Relaxed crystal structures

SrSO4 (I41/amd), relaxed in r2SCAN:
{"group": "I4_1/amd", "origin": 2, "cell": {"a": 7.27, "c": 6.374}, "sites": [["Sr", "4a", 0, 0.75, 0.125], ["S", "4b", 0, 0.25, 0.375], ["O", "16h", 0, 0.0863, 0.2365]]}
